Relaxed structures from a DFT study of these cases:
- bulk wurtzite Al0.67Sc0.33N; ordered alloy with zigzag chains of the rarer cation, stress-free
- bulk fcc Al; stress-free
- a shorted capacitor of wurtzite Al0.67Sc0.33N (0001) between Al(111) electrodes; 16 cation planes thick, ordered alloy with zigzag chains of the rarer cation, fcc Al strained to fit the film, abrupt single-domain model

They can include metastable forms, forms that only their symmetry keeps from distorting, and reference structures, such as a clean host or a free molecule. Many lattices were held, and may come from another functional. Learned potentials proposed many of the starting structures, and made any amorphous part.

A periodic stack of film and electrode (52 Al, 48 N and 16 Sc atoms), relaxed in r2SCAN+rVV10 with its third lattice vector free:
116
Lattice="5.6364 0 0 -2.8182 4.9051 0 1.6546 -0.1295 52.0965" pbc="T T T"
Al 2.87 1.843 0.019
Al 0.054 3.376 0.026
N 5.517 0.157 1.941
N 2.937 1.944 1.881
N 0.121 3.276 1.886
Sc 1.952 0.157 2.34
Al -0.912 1.815 2.446
Al 1.908 3.404 2.447
N 4.657 1.922 4.331
N 1.84 3.297 4.332
N 2.052 0.157 4.517
Sc 5.613 0.157 4.881
Al 2.871 1.837 4.921
Al 0.053 3.381 4.919
N 2.952 1.938 6.807
N 0.133 3.279 6.806
N 5.539 0.157 7.034
Sc 1.998 0.156 7.332
Al 4.726 1.844 7.419
Al 1.908 3.374 7.418
N 4.648 1.945 9.298
N 1.829 3.275 9.298
N 2.07 0.158 9.496
Sc 5.611 0.157 9.798
Al 2.874 1.84 9.905
Al 0.055 3.38 9.905
N 2.95 1.941 11.784
N 0.132 3.28 11.784
N 5.533 0.158 11.97
Sc 1.986 0.158 12.289
Al 4.727 1.838 12.385
Al 1.909 3.383 12.385
N 4.651 1.941 14.264
N 1.834 3.282 14.265
N 2.067 0.159 14.457
Sc 5.613 0.159 14.774
Al 2.874 1.84 14.865
Al 0.056 3.383 14.865
N 2.952 1.941 16.746
N 0.133 3.281 16.746
N 5.536 0.158 16.939
Sc 1.99 0.158 17.256
Al 4.729 1.84 17.349
Al 1.911 3.382 17.348
N 4.652 1.94 19.228
N 1.834 3.279 19.228
N 2.068 0.157 19.423
Sc 5.614 0.157 19.738
Al 2.875 1.839 19.83
Al 0.057 3.38 19.83
N 2.952 1.94 21.709
N 0.134 3.277 21.709
N 5.535 0.156 21.905
Sc 1.991 0.156 22.217
Al 4.728 1.838 22.313
Al 1.91 3.379 22.313
N 4.651 1.939 24.192
N 1.833 3.276 24.193
N 2.069 0.155 24.382
Sc 5.615 0.155 24.696
Al 2.874 1.835 24.794
Al 0.056 3.38 24.794
N 2.949 1.936 26.674
N 0.131 3.278 26.674
N 5.535 0.155 26.859
Sc 1.986 0.154 27.185
Al 4.728 1.834 27.272
Al 1.91 3.38 27.272
N 4.654 1.934 29.152
N 1.835 3.28 29.15
N 2.064 0.154 29.357
Sc 5.609 0.154 29.678
Al 2.876 1.84 29.753
Al 0.059 3.374 29.754
N 2.956 1.946 31.628
N 0.14 3.269 31.631
N 5.53 0.154 31.855
Sc 2.004 0.155 32.124
Al 4.724 1.846 32.246
Al 1.907 3.367 32.251
N 4.643 1.956 34.126
N 1.828 3.26 34.135
N 2.091 0.157 34.267
Sc 5.633 0.16 34.558
Al 2.873 1.819 34.735
Al 0.048 3.394 34.728
N 2.933 1.919 36.641
N 0.106 3.295 36.625
N 5.522 0.165 36.674
Sc 1.922 0.15 37.239
Al 4.735 1.805 37.183
Al 1.914 3.422 37.154
Al 3.146 0.849 39.947
Al 5.957 0.913 39.864
Al 1.72 3.326 39.87
Al 4.514 3.319 39.866
Al 4.572 0.045 42.205
Al 0.328 2.512 42.164
Al 3.147 2.521 42.192
Al 1.734 0.06 42.31
Al 4.544 1.669 44.485
Al 1.726 1.702 44.626
Al 0.327 4.112 44.596
Al 3.111 4.092 44.611
Al 3.186 0.821 46.836
Al 5.92 0.875 46.852
Al 4.498 3.219 46.868
Al 1.7 3.276 47.283
Al 1.728 0.006 48.845
Al 0.361 2.157 49.575
Al 3.273 2.681 49.571
Al 4.161 0.062 49.729
N 3.435 3.081 51.447
N 0.628 1.884 51.457
N 3.809 0.022 51.682
Sc 1.638 0.027 51.804
